Relaxed point defects in Zr2Si2Te4Se3 (P-1)

Each is one defect in a periodic cell, named by the atoms that it adds and removes. Nearby atoms may have rearranged, and its site needn't be the most stable one. Unless it was free, the lattice is the bulk crystal's, which may come from another functional.

One interstitial Si atom (Se18Si13Te24Zr12, charge +2), relaxed in r2SCAN+rVV10:
67
Lattice="-0.0045 -13.1134 0.0033 -11.6222 -6.5525 -0.0065 -3.9263 -5.8794 -13.5801" pbc="T T T"
Si -12.812 -23.542 -13.315
Si -12.787 -14.466 -13.282
Si -5.172 -14.382 -13.284
Si -5.147 -10.509 -13.297
Si -8.771 -21.006 -13.125
Si -8.771 -17.035 -13.118
Te -13.053 -21.282 -12.022
Te -13.022 -16.742 -12.025
Te -5.141 -16.471 -11.866
Te -9.182 -14.942 -11.778
Te -13.313 -12.433 -11.81
Te -5.693 -12.439 -11.787
Te -9.139 -10.018 -11.839
Te -5.21 -8.447 -11.839
Te -9.495 -19.028 -11.671
Te -7.766 -17.128 -8.666
Te -11.659 -10.564 -8.675
Te -3.913 -10.585 -8.682
Se -11.647 -17.124 -8.365
Se -13.581 -13.864 -8.359
Se -13.599 -20.413 -8.333
Se -9.712 -20.435 -8.333
Se -3.911 -17.132 -8.331
Se -5.834 -13.872 -8.334
Se -9.723 -13.848 -8.31
Se -7.774 -10.58 -8.344
Se -5.844 -7.291 -8.331
Zr -11.657 -19.324 -6.802
Zr -13.592 -16.056 -6.822
Zr -9.715 -16.064 -6.796
Zr -5.837 -16.053 -6.771
Zr -11.661 -12.767 -6.798
Zr -7.768 -12.776 -6.787
Zr -3.906 -12.78 -6.793
Zr -9.709 -9.502 -6.793
Zr -5.843 -9.502 -6.799
Zr -7.774 -6.222 -6.796
Zr -3.895 -6.223 -6.795
Zr -1.966 -2.951 -6.79
Se -9.707 -18.266 -5.262
Se -9.724 -11.688 -5.252
Se -1.979 -11.687 -5.253
Se -11.653 -8.415 -5.261
Se -3.902 -8.43 -5.258
Se -7.787 -14.982 -5.234
Se -5.825 -11.699 -5.25
Se -5.841 -5.14 -5.245
Se -1.959 -5.15 -5.244
Te -11.655 -14.98 -4.932
Te -3.893 -14.975 -4.903
Te -7.762 -8.422 -4.918
Te -9.931 -13.1 -1.915
Te -10.248 -17.181 -1.813
Te -2.111 -13.12 -1.797
Te -10.282 -8.986 -1.751
Te -6.108 -6.572 -1.779
Te -2.592 -4.006 -1.754
Te -2.67 -9.095 -1.713
Te -6.41 -15.373 -1.559
Te -6.37 -10.829 -1.576
Si -10.673 -15.088 -0.477
Si -10.643 -11.113 -0.463
Si -2.645 -11.184 -0.293
Si -6.617 -8.584 -0.278
Si -6.636 -4.544 -0.307
Si -2.646 -1.944 -0.299
Si -7.753 -13.171 -0.002

One interstitial Si atom (Se18Si13Te24Zr12, charge +4), relaxed in r2SCAN+rVV10:
67
Lattice="-0.0045 -13.1134 0.0033 -11.6222 -6.5525 -0.0065 -3.9263 -5.8794 -13.5801" pbc="T T T"
Si -8.828 -17.021 -13.355
Si -8.84 -20.981 -13.342
Si -5.094 -14.336 -13.299
Si -5.028 -10.487 -13.264
Si -12.854 -23.612 -13.176
Si -12.778 -14.394 -13.123
Te -5.318 -16.443 -11.898
Te -8.987 -14.957 -11.893
Te -5.932 -12.406 -11.911
Te -9.067 -9.911 -11.884
Te -9.182 -18.984 -11.796
Te -13.731 -12.441 -11.842
Te -5.319 -8.41 -11.847
Te -13.264 -21.591 -11.684
Te -13.048 -16.488 -11.719
Si -11.607 -19.301 -9.734
Te -7.804 -17.122 -8.679
Te -11.683 -10.577 -8.694
Te -3.931 -10.604 -8.688
Se -3.892 -17.103 -8.372
Se -13.605 -13.915 -8.394
Se -9.741 -13.903 -8.369
Se -5.823 -13.854 -8.364
Se -7.838 -10.561 -8.37
Se -5.902 -7.284 -8.385
Se -13.532 -20.359 -8.253
Se -9.858 -20.369 -8.31
Se -11.647 -17.217 -8.29
Zr -11.674 -12.83 -6.852
Zr -7.793 -12.788 -6.857
Zr -3.922 -6.229 -6.874
Zr -7.721 -19.273 -6.788
Zr -5.806 -16.024 -6.813
Zr -3.965 -12.733 -6.758
Zr -9.762 -9.583 -6.772
Zr -5.903 -9.485 -6.843
Zr -2.07 -9.476 -6.776
Zr -1.973 -3.001 -6.771
Zr -9.661 -16.022 -6.748
Zr -11.699 -19.321 -6.424
Se -7.759 -14.956 -5.252
Se -9.753 -11.728 -5.278
Se -5.894 -11.685 -5.278
Se -3.956 -8.405 -5.275
Se -1.986 -5.194 -5.299
Se -5.831 -5.122 -5.274
Se -9.649 -18.236 -5.184
Se -11.669 -8.495 -5.157
Se -2.072 -11.636 -5.143
Te -11.684 -15.005 -4.95
Te -7.825 -8.404 -4.975
Te -3.895 -14.978 -4.918
Te -2.47 -9.025 -1.81
Te -6.054 -6.527 -1.754
Te -2.313 -4.003 -1.83
Te -10.249 -17.107 -1.684
Te -6.496 -15.611 -1.664
Te -1.763 -13.123 -1.743
Te -6.493 -10.561 -1.66
Te -10.167 -9.094 -1.652
Te -9.632 -13.106 -1.623
Si -2.655 -11.145 -0.453
Si -2.643 -1.95 -0.401
Si -10.517 -15.018 -0.266
Si -6.67 -4.595 -0.252
Si -10.444 -11.174 -0.22
Si -6.62 -8.456 -0.24

One interstitial Te atom (Se18Si12Te25Zr12, charge +2), relaxed in r2SCAN+rVV10:
67
Lattice="-0.0045 -13.1134 0.0033 -11.6222 -6.5525 -0.0065 -3.9263 -5.8794 -13.5801" pbc="T T T"
Te -11.761 -18.932 -13.554
Si -8.842 -16.748 -13.469
Si -12.835 -14.425 -13.428
Si -8.782 -20.894 -13.188
Si -5.313 -10.48 -13.19
Si -12.912 -23.672 -13.132
Si -5.259 -14.412 -13.09
Te -13.034 -16.636 -12.052
Te -9.266 -14.784 -11.95
Te -9.348 -18.759 -11.844
Te -5.478 -16.596 -11.834
Te -13.469 -12.613 -11.79
Te -9.141 -9.815 -11.771
Te -5.338 -8.351 -11.829
Te -5.835 -12.409 -11.662
Te -13.326 -21.712 -11.614
Te -7.718 -17.114 -8.66
Te -11.592 -10.561 -8.679
Te -3.84 -10.56 -8.684
Se -13.504 -20.362 -8.315
Se -9.634 -20.408 -8.345
Se -11.565 -17.082 -8.346
Se -3.826 -17.087 -8.331
Se -5.758 -13.864 -8.333
Se -13.509 -13.848 -8.345
Se -9.629 -13.813 -8.33
Se -7.696 -10.529 -8.331
Se -5.756 -7.25 -8.318
Zr -11.571 -19.308 -6.79
Zr -7.678 -19.255 -6.777
Zr -13.487 -15.98 -6.803
Zr -9.64 -16.039 -6.784
Zr -5.741 -15.992 -6.776
Zr -7.706 -12.765 -6.79
Zr -11.544 -12.704 -6.792
Zr -3.8 -12.705 -6.787
Zr -13.515 -9.484 -6.793
Zr -5.763 -9.479 -6.794
Zr -9.61 -9.429 -6.79
Zr -3.822 -6.205 -6.787
Se -5.736 -11.666 -5.262
Se -11.566 -8.379 -5.256
Se -9.618 -18.218 -5.235
Se -7.698 -14.935 -5.229
Se -9.642 -11.678 -5.236
Se -1.896 -11.664 -5.245
Se -3.821 -8.386 -5.241
Se -5.761 -5.119 -5.243
Se -1.861 -5.11 -5.244
Te -11.577 -14.971 -4.918
Te -3.828 -14.968 -4.899
Te -7.697 -8.405 -4.911
Te -6.261 -10.31 -1.965
Te -2.122 -13.046 -1.897
Te -10.423 -9.084 -1.804
Te -6.124 -6.28 -1.786
Te -10.231 -13.236 -1.704
Te -2.468 -8.862 -1.739
Te -2.639 -3.99 -1.741
Te -10.313 -17.227 -1.639
Te -6.558 -15.372 -1.506
Si -2.697 -11.044 -0.475
Si -6.675 -8.346 -0.451
Si -10.818 -11.106 -0.371
Si -2.664 -1.861 -0.38
Si -10.741 -15.272 -0.109
Si -6.743 -4.47 -0.14

One interstitial Te atom (Se18Si12Te25Zr12, charge +4), loosely relaxed in r2SCAN+rVV10:
67
Lattice="-0.0045 -13.1134 0.0033 -11.6222 -6.5525 -0.0065 -3.9263 -5.8794 -13.5801" pbc="T T T"
Si -12.829 -23.568 -13.375
Si -12.801 -14.433 -13.332
Si -5.249 -10.516 -13.25
Si -5.275 -14.378 -13.244
Si -8.672 -21.05 -13.144
Si -8.641 -16.994 -13.112
Te -13.176 -21.372 -11.988
Te -13.145 -16.653 -11.978
Te -5.088 -16.486 -11.848
Te -13.345 -12.431 -11.842
Te -9.16 -9.992 -11.788
Te -5.188 -8.429 -11.816
Te -9.411 -19.029 -11.677
Te -9.193 -14.979 -11.704
Te -5.738 -12.448 -11.722
Te -7.779 -17.121 -8.686
Te -11.66 -10.582 -8.673
Te -3.902 -10.577 -8.689
Se -9.715 -20.43 -8.351
Se -13.607 -20.414 -8.343
Se -11.653 -17.124 -8.348
Se -3.9 -17.13 -8.338
Se -13.579 -13.861 -8.346
Se -5.834 -13.878 -8.333
Se -9.726 -13.837 -8.315
Se -7.778 -10.578 -8.336
Se -5.837 -7.3 -8.349
Zr -11.662 -19.338 -6.806
Zr -5.831 -16.062 -6.783
Zr -9.718 -16.048 -6.795
Zr -11.653 -12.769 -6.778
Zr -7.771 -12.78 -6.783
Zr -3.904 -12.773 -6.792
Zr -13.583 -9.5 -6.796
Zr -9.713 -9.489 -6.796
Zr -5.843 -9.496 -6.798
Zr -1.971 -9.492 -6.799
Zr -7.765 -6.23 -6.814
Zr -3.906 -6.22 -6.794
Se -9.7 -18.265 -5.286
Se -7.774 -14.99 -5.239
Se -9.714 -11.673 -5.244
Se -5.827 -11.693 -5.248
Se -1.975 -11.684 -5.25
Se -11.652 -8.419 -5.249
Se -3.905 -8.422 -5.248
Se -5.853 -5.135 -5.24
Se -1.963 -5.147 -5.245
Te -11.659 -14.992 -4.896
Te -3.905 -14.977 -4.897
Te -7.765 -8.424 -4.916
Te -10.239 -17.147 -1.885
Te -10.028 -13.096 -1.913
Te -2.07 -13.126 -1.859
Te -10.268 -9.018 -1.811
Te -6.068 -6.581 -1.753
Te -2.615 -4.033 -1.77
Te -2.708 -9.091 -1.731
Te -6.281 -15.47 -1.619
Te -6.246 -10.752 -1.601
Si -10.786 -15.132 -0.474
Si -10.76 -11.072 -0.45
Si -2.529 -11.198 -0.332
Si -6.622 -4.577 -0.271
Si -2.554 -1.946 -0.335
Si -6.597 -8.554 -0.218
Te -7.753 -13.121 -0.01

One interstitial Te atom (Se18Si12Te25Zr12, charge +3, atomic moments summing to 0.6 μB), relaxed in r2SCAN+rVV10:
67
Lattice="-0.0045 -13.1134 0.0033 -11.6222 -6.5525 -0.0065 -3.9263 -5.8794 -13.5801" pbc="T T T"
Te -11.741 -18.934 -13.572
Si -12.84 -14.389 -13.367
Si -8.775 -16.834 -13.262
Si -12.91 -23.586 -13.248
Si -5.285 -14.345 -13.19
Si -5.299 -10.464 -13.232
Si -8.749 -20.943 -13.146
Te -13.103 -16.612 -12.014
Te -13.28 -21.502 -11.813
Te -5.285 -16.479 -11.83
Te -9.26 -14.836 -11.809
Te -13.442 -12.482 -11.801
Te -9.177 -9.878 -11.768
Te -5.28 -8.371 -11.816
Te -9.405 -18.864 -11.734
Te -5.798 -12.391 -11.7
Te -7.726 -17.121 -8.669
Te -11.607 -10.576 -8.675
Te -3.857 -10.573 -8.681
Se -11.578 -17.086 -8.351
Se -13.519 -13.854 -8.352
Se -13.523 -20.374 -8.332
Se -9.646 -20.422 -8.346
Se -3.839 -17.094 -8.33
Se -5.775 -13.866 -8.332
Se -9.641 -13.814 -8.313
Se -7.706 -10.542 -8.327
Se -5.767 -7.262 -8.326
Zr -11.594 -19.322 -6.803
Zr -7.684 -19.268 -6.784
Zr -13.5 -15.989 -6.809
Zr -9.654 -16.045 -6.787
Zr -5.748 -15.995 -6.773
Zr -7.716 -12.774 -6.777
Zr -11.56 -12.71 -6.781
Zr -3.812 -12.713 -6.788
Zr -13.525 -9.488 -6.795
Zr -5.779 -9.488 -6.787
Zr -9.62 -9.437 -6.79
Zr -3.839 -6.216 -6.791
Se -9.628 -18.233 -5.258
Se -11.58 -8.383 -5.255
Se -7.71 -14.95 -5.223
Se -9.657 -11.678 -5.232
Se -5.742 -11.673 -5.247
Se -1.91 -11.677 -5.25
Se -3.83 -8.391 -5.242
Se -5.778 -5.128 -5.24
Se -1.878 -5.116 -5.244
Te -11.597 -14.984 -4.909
Te -3.839 -14.973 -4.895
Te -7.709 -8.416 -4.905
Te -2.133 -13.044 -1.862
Te -10.283 -17.151 -1.777
Te -10.146 -13.116 -1.83
Te -6.287 -10.489 -1.761
Te -10.368 -8.995 -1.8
Te -6.128 -6.39 -1.765
Te -2.649 -3.956 -1.758
Te -2.641 -8.951 -1.736
Te -6.448 -15.381 -1.546
Si -2.643 -11.087 -0.375
Si -10.804 -11.043 -0.416
Si -10.781 -15.158 -0.32
Si -6.655 -8.407 -0.323
Si -2.633 -1.864 -0.34
Si -6.716 -4.487 -0.191

One interstitial Se atom (Se19Si12Te24Zr12, charge +2), relaxed in r2SCAN+rVV10:
67
Lattice="-0.0045 -13.1134 0.0033 -11.6222 -6.5525 -0.0065 -3.9263 -5.8794 -13.5801" pbc="T T T"
Si -9.034 -20.857 -13.328
Si -9.148 -17.048 -13.324
Si -5.248 -14.476 -13.277
Si -13.037 -23.606 -13.166
Si -13.06 -14.441 -13.219
Si -5.204 -10.56 -13.161
Te -8.917 -10.107 -12.175
Te -13.231 -16.571 -11.876
Te -5.473 -16.575 -11.899
Te -9.412 -14.993 -11.881
Te -13.403 -21.49 -11.848
Te -9.789 -18.989 -11.814
Te -5.468 -8.43 -11.8
Te -13.602 -12.468 -11.722
Te -5.742 -12.546 -11.71
Te -10.444 -9.037 -9.922
Te -7.666 -17.159 -8.59
Te -3.825 -10.607 -8.62
Se -11.876 -10.838 -8.365
Se -7.581 -10.681 -8.383
Se -9.565 -20.168 -8.274
Se -11.592 -17.168 -8.27
Se -3.817 -17.161 -8.255
Se -13.483 -13.907 -8.254
Se -9.674 -13.891 -8.262
Se -5.747 -13.922 -8.291
Se -13.486 -20.471 -8.245
Se -5.737 -7.302 -8.242
Zr -9.652 -9.588 -7.125
Zr -9.627 -16.11 -6.757
Zr -3.857 -12.809 -6.767
Zr -13.526 -16.086 -6.731
Zr -5.744 -16.074 -6.715
Zr -7.704 -12.824 -6.74
Zr -5.753 -9.52 -6.724
Zr -3.767 -6.238 -6.719
Zr -11.65 -19.318 -6.641
Zr -11.553 -12.869 -6.621
Zr -13.534 -9.518 -6.648
Zr -7.555 -6.208 -6.613
Se -9.613 -11.63 -5.288
Se -11.47 -8.503 -5.316
Se -9.612 -18.31 -5.19
Se -7.704 -15.012 -5.194
Se -5.751 -11.743 -5.206
Se -1.933 -11.714 -5.152
Se -3.831 -8.463 -5.183
Se -1.866 -5.186 -5.105
Se -5.693 -5.143 -5.114
Te -7.805 -8.533 -4.982
Te -11.557 -15.057 -4.814
Te -3.826 -14.986 -4.812
Te -10.064 -13.118 -1.813
Te -2.193 -13.126 -1.784
Te -6.644 -10.627 -1.764
Te -6.322 -6.602 -1.803
Te -10.348 -17.221 -1.741
Te -6.615 -15.578 -1.691
Te -10.54 -9.056 -1.692
Te -2.765 -9.063 -1.712
Te -2.924 -4.185 -1.481
Si -10.731 -15.101 -0.41
Si -6.912 -4.605 -0.394
Si -10.708 -11.182 -0.344
Si -2.971 -11.181 -0.349
Si -6.916 -8.572 -0.319
Si -2.849 -1.921 -0.305

Zr in place of one Si atom (Se18Si11Te24Zr13, charge +2), loosely relaxed in r2SCAN+rVV10:
66
Lattice="-0.0045 -13.1134 0.0033 -11.6222 -6.5525 -0.0065 -3.9263 -5.8794 -13.5801" pbc="T T T"
Si -12.789 -23.635 -13.38
Si -8.857 -16.904 -13.291
Si -12.827 -14.387 -13.296
Si -5.172 -10.424 -13.252
Si -5.067 -14.334 -13.215
Si -10.479 -20.951 -12.732
Te -12.96 -21.462 -11.93
Te -13.064 -16.477 -11.899
Te -5.188 -16.479 -11.902
Te -9.171 -9.88 -11.906
Te -9.032 -19.094 -11.846
Te -9.259 -14.91 -11.814
Te -13.385 -12.393 -11.815
Te -5.681 -12.388 -11.733
Te -5.426 -8.429 -11.712
Te -7.734 -17.158 -8.697
Te -11.606 -10.605 -8.696
Te -3.867 -10.619 -8.664
Se -9.661 -20.454 -8.37
Se -11.594 -17.13 -8.357
Se -13.528 -13.895 -8.372
Se -9.65 -13.848 -8.352
Se -5.782 -7.301 -8.351
Se -13.547 -20.4 -8.349
Se -3.85 -17.131 -8.346
Se -5.775 -13.887 -8.349
Se -7.708 -10.575 -8.349
Zr -11.609 -19.362 -6.811
Zr -9.668 -16.072 -6.819
Zr -13.513 -16.032 -6.808
Zr -5.761 -16.021 -6.8
Zr -11.568 -12.757 -6.813
Zr -7.725 -12.812 -6.805
Zr -3.826 -12.747 -6.769
Zr -13.531 -9.513 -6.819
Zr -9.63 -9.474 -6.808
Zr -5.781 -9.519 -6.796
Zr -3.846 -6.255 -6.817
Zr -7.696 -6.201 -6.815
Se -9.636 -18.262 -5.287
Se -9.667 -11.708 -5.267
Se -5.773 -11.706 -5.257
Se -1.902 -11.714 -5.25
Se -11.587 -8.427 -5.264
Se -5.792 -5.157 -5.268
Se -1.887 -5.151 -5.287
Se -7.72 -14.99 -5.249
Se -3.838 -8.421 -5.247
Te -11.59 -15.009 -4.93
Te -3.841 -15.024 -4.906
Te -7.723 -8.451 -4.924
Te -5.977 -6.597 -1.852
Te -10.206 -17.05 -1.82
Te -9.865 -12.971 -1.798
Te -2.628 -4.264 -1.765
Te -2.445 -13.219 -1.681
Te -6.336 -10.598 -1.746
Te -2.479 -8.985 -1.702
Te -10.358 -8.94 -1.726
Te -6.212 -15.501 -1.622
Si -10.569 -14.947 -0.457
Si -2.691 -11.125 -0.364
Si -6.594 -4.654 -0.429
Si -10.619 -11.02 -0.328
Si -6.663 -8.526 -0.325
Zr -3.39 -2.23 -0.09

Zr in place of one Te atom (Se18Si12Te23Zr13, charge +2), relaxed in r2SCAN+rVV10:
66
Lattice="-0.0045 -13.1134 0.0033 -11.6222 -6.5525 -0.0065 -3.9263 -5.8794 -13.5801" pbc="T T T"
Si -9.051 -16.918 -13.295
Si -12.975 -14.406 -13.31
Si -14.155 -20.889 -13.209
Si -5.239 -10.474 -13.246
Si -8.91 -20.833 -13.147
Si -4.89 -14.387 -12.926
Si -12.858 -23.64 -12.679
Te -13.145 -16.54 -11.959
Te -9.378 -14.887 -11.859
Te -5.445 -8.353 -11.874
Te -5.954 -12.371 -11.753
Te -9.706 -18.913 -11.693
Te -5.443 -16.543 -11.677
Te -13.762 -12.644 -11.684
Te -9.265 -9.708 -11.603
Zr -12.011 -21.419 -11.223
Te -11.61 -10.626 -8.987
Se -13.42 -20.457 -8.834
Te -3.884 -10.572 -8.845
Te -7.751 -17.162 -8.73
Se -9.581 -20.482 -8.502
Se -3.901 -17.179 -8.461
Se -11.56 -17.095 -8.49
Se -5.825 -13.933 -8.473
Se -13.549 -13.914 -8.434
Se -9.635 -13.87 -8.417
Se -7.705 -10.603 -8.412
Se -5.77 -7.308 -8.399
Zr -13.542 -22.642 -7.07
Zr -11.531 -19.342 -7.033
Zr -3.896 -12.744 -7.034
Zr -13.507 -16.087 -6.923
Zr -9.642 -16.07 -6.857
Zr -5.76 -16.059 -6.862
Zr -11.603 -12.815 -6.939
Zr -7.735 -12.811 -6.861
Zr -9.591 -9.492 -6.887
Zr -5.754 -9.52 -6.887
Zr -3.831 -6.268 -6.858
Zr -7.662 -6.176 -6.855
Se -1.901 -11.818 -5.505
Se -11.632 -8.42 -5.502
Se -9.693 -18.304 -5.376
Se -5.697 -11.755 -5.388
Se -9.714 -11.717 -5.377
Se -1.846 -5.082 -5.432
Se -7.707 -14.995 -5.301
Se -3.819 -8.461 -5.324
Se -5.766 -5.157 -5.301
Te -3.764 -14.982 -5.128
Te -11.625 -15.01 -5.028
Te -7.724 -8.465 -5.004
Te -2.165 -12.966 -1.776
Te -6.446 -10.516 -1.797
Te -10.448 -9.072 -1.771
Te -2.726 -3.975 -1.723
Te -10.168 -13.277 -1.567
Te -5.949 -6.451 -1.637
Te -2.253 -8.976 -1.502
Te -10.224 -17.079 -1.169
Te -7.091 -15.46 -0.922
Si -10.705 -11.16 -0.365
Si -6.796 -8.457 -0.359
Si -2.792 -1.843 -0.389
Si -2.817 -11.076 -0.224
Si -6.804 -4.724 -0.01

Zr in place of one Te atom (Se18Si12Te23Zr13, charge +4), relaxed in r2SCAN+rVV10:
66
Lattice="-0.0045 -13.1134 0.0033 -11.6222 -6.5525 -0.0065 -3.9263 -5.8794 -13.5801" pbc="T T T"
Si -8.878 -20.948 -13.354
Si -10.798 -14.243 -13.361
Si -8.906 -17.034 -13.266
Si -4.986 -14.444 -13.296
Si -4.902 -10.495 -13.312
Si -12.876 -23.833 -12.983
Si -12.992 -13.933 -12.374
Te -5.293 -16.614 -11.944
Te -5.679 -12.451 -11.899
Te -9.005 -9.888 -11.878
Te -5.345 -8.404 -11.913
Te -9.462 -19.026 -11.834
Te -8.919 -14.995 -11.784
Te -13.178 -21.69 -11.547
Te -13.052 -16.406 -11.516
Zr -13.774 -11.623 -10.56
Te -11.616 -10.602 -8.993
Te -7.82 -17.16 -8.773
Te -3.954 -10.6 -8.791
Se -13.639 -13.811 -8.67
Se -3.91 -17.185 -8.606
Se -9.708 -13.903 -8.45
Se -5.865 -13.879 -8.454
Se -9.715 -20.459 -8.408
Se -13.611 -20.394 -8.403
Se -11.64 -17.182 -8.422
Se -7.783 -10.584 -8.428
Se -5.909 -7.341 -8.425
Zr -11.651 -12.851 -6.989
Zr -13.598 -22.596 -6.945
Zr -11.624 -19.367 -6.853
Zr -7.793 -19.335 -6.867
Zr -13.607 -16.165 -6.931
Zr -9.737 -16.083 -6.871
Zr -5.935 -16.055 -6.916
Zr -7.795 -12.772 -6.883
Zr -3.958 -12.808 -6.894
Zr -5.824 -9.535 -6.867
Zr -3.957 -6.265 -6.928
Zr -9.611 -9.481 -6.818
Se -1.963 -5.179 -5.492
Se -9.801 -11.715 -5.396
Se -2 -11.694 -5.351
Se -11.671 -8.516 -5.382
Se -3.876 -8.426 -5.387
Se -5.811 -5.138 -5.375
Se -9.725 -18.271 -5.3
Se -7.774 -15.007 -5.345
Se -5.858 -11.731 -5.308
Te -3.905 -15.052 -5.066
Te -11.706 -14.954 -5.07
Te -7.761 -8.43 -4.951
Te -1.915 -13.153 -1.871
Te -2.26 -4.053 -1.851
Te -2.414 -9.076 -1.795
Te -10.082 -17.221 -1.598
Te -6.566 -15.696 -1.643
Te -6.054 -6.641 -1.461
Te -6.778 -10.39 -1.36
Te -9.345 -13.097 -1.334
Te -10.111 -8.686 -1.134
Si -2.761 -11.215 -0.489
Si -2.703 -1.982 -0.476
Si -10.39 -15.137 -0.184
Si -10.292 -11.026 -0.094
Si -6.722 -4.62 -0.132

Zr in place of one Te atom (Se18Si12Te23Zr13, charge +3, atomic moments summing to 0.6 μB), relaxed in r2SCAN+rVV10:
66
Lattice="-0.0045 -13.1134 0.0033 -11.6222 -6.5525 -0.0065 -3.9263 -5.8794 -13.5801" pbc="T T T"
Si -10.779 -14.231 -13.406
Si -8.874 -20.972 -13.34
Si -8.924 -17.022 -13.252
Si -4.992 -14.463 -13.26
Si -4.895 -10.496 -13.27
Si -12.849 -23.836 -13.047
Si -12.967 -13.912 -12.417
Te -5.271 -16.665 -11.937
Te -5.649 -12.465 -11.854
Te -9.014 -9.899 -11.866
Te -5.318 -8.375 -11.904
Te -9.486 -19.034 -11.844
Te -8.97 -15.007 -11.754
Te -13.172 -21.723 -11.563
Te -13.024 -16.375 -11.526
Zr -13.773 -11.59 -10.633
Te -11.625 -10.602 -8.974
Te -7.82 -17.152 -8.777
Te -3.942 -10.596 -8.778
Se -13.632 -13.799 -8.668
Se -3.903 -17.183 -8.602
Se -13.612 -20.388 -8.413
Se -9.708 -20.447 -8.405
Se -11.638 -17.18 -8.414
Se -9.701 -13.894 -8.434
Se -5.862 -13.872 -8.448
Se -7.781 -10.589 -8.429
Se -5.905 -7.343 -8.426
Zr -11.658 -12.853 -6.987
Zr -13.593 -22.592 -6.947
Zr -11.626 -19.365 -6.855
Zr -7.785 -19.333 -6.871
Zr -13.602 -16.152 -6.926
Zr -9.73 -16.078 -6.86
Zr -5.928 -16.059 -6.919
Zr -7.789 -12.765 -6.866
Zr -3.954 -12.818 -6.892
Zr -5.825 -9.535 -6.864
Zr -3.949 -6.262 -6.932
Zr -9.621 -9.489 -6.831
Se -1.968 -5.175 -5.483
Se -9.798 -11.71 -5.388
Se -1.999 -11.69 -5.353
Se -11.665 -8.514 -5.379
Se -3.879 -8.424 -5.382
Se -5.801 -5.132 -5.374
Se -9.723 -18.279 -5.303
Se -7.766 -15.006 -5.338
Se -5.844 -11.727 -5.299
Te -3.905 -15.052 -5.059
Te -11.699 -14.946 -5.054
Te -7.766 -8.423 -4.961
Te -2.029 -13.155 -1.899
Te -2.275 -4.081 -1.802
Te -6.513 -15.699 -1.657
Te -2.445 -9.064 -1.748
Te -10.099 -17.229 -1.628
Te -6.059 -6.639 -1.522
Te -6.736 -10.383 -1.39
Te -9.401 -13.106 -1.324
Te -10.139 -8.683 -1.139
Si -2.784 -11.221 -0.473
Si -2.712 -1.99 -0.456
Si -10.415 -15.162 -0.2
Si -6.683 -4.625 -0.169
Si -10.298 -11.02 -0.082

Zr in place of one Se atom (Se17Si12Te24Zr13, charge +6), relaxed in r2SCAN+rVV10:
66
Lattice="-0.0045 -13.1134 0.0033 -11.6222 -6.5525 -0.0065 -3.9263 -5.8794 -13.5801" pbc="T T T"
Si -9.029 -21.152 -13.475
Si -8.927 -16.998 -13.254
Si -13.009 -23.884 -13.153
Si -12.96 -14.585 -13.187
Si -5.142 -10.656 -13.225
Si -5.12 -14.511 -13.145
Te -10.129 -19.206 -12.184
Te -9.099 -10.158 -11.952
Te -13.143 -16.692 -11.813
Te -5.287 -16.639 -11.775
Te -5.433 -8.564 -11.818
Te -13.302 -21.76 -11.674
Te -9.314 -15.086 -11.709
Te -13.716 -12.67 -11.72
Te -5.806 -12.561 -11.718
Zr -10.674 -21.43 -10.511
Te -7.727 -16.921 -8.675
Te -11.764 -10.343 -8.677
Te -3.902 -10.517 -8.614
Se -9.743 -13.662 -8.381
Se -7.814 -10.384 -8.358
Se -5.809 -7.099 -8.417
Se -9.755 -20.171 -8.344
Se -11.634 -17.032 -8.299
Se -3.827 -16.901 -8.273
Se -13.551 -13.73 -8.312
Se -5.793 -13.642 -8.262
Zr -7.602 -19.081 -6.797
Zr -9.633 -15.832 -6.822
Zr -5.797 -15.828 -6.757
Zr -7.851 -12.593 -6.797
Zr -1.989 -9.389 -6.773
Zr -9.707 -9.335 -6.751
Zr -5.879 -9.247 -6.846
Zr -3.89 -6.126 -6.812
Zr -11.618 -12.746 -6.747
Zr -11.417 -18.961 -6.538
Zr -4.181 -12.458 -6.537
Zr -2.01 -3.011 -6.532
Se -1.965 -11.609 -5.251
Se -11.7 -8.193 -5.319
Se -7.786 -14.789 -5.231
Se -9.746 -11.49 -5.225
Se -3.922 -8.267 -5.244
Se -5.81 -4.957 -5.227
Se -9.549 -18.012 -5.149
Se -5.989 -11.412 -5.147
Se -1.943 -5.094 -5.148
Te -7.775 -8.196 -4.951
Te -11.631 -14.834 -4.891
Te -3.882 -14.782 -4.849
Te -6.604 -15.905 -1.824
Te -9.676 -13.24 -1.654
Te -2.118 -13.247 -1.735
Te -6.473 -10.704 -1.652
Te -10.365 -9.205 -1.69
Te -2.657 -4.23 -1.671
Te -10.388 -17.328 -1.628
Te -2.586 -9.216 -1.598
Te -6.009 -6.751 -1.645
Si -10.592 -15.144 -0.358
Si -6.879 -4.815 -0.361
Si -10.594 -11.297 -0.301
Si -2.78 -2.103 -0.331
Si -2.728 -11.336 -0.231
Si -6.785 -8.665 -0.188
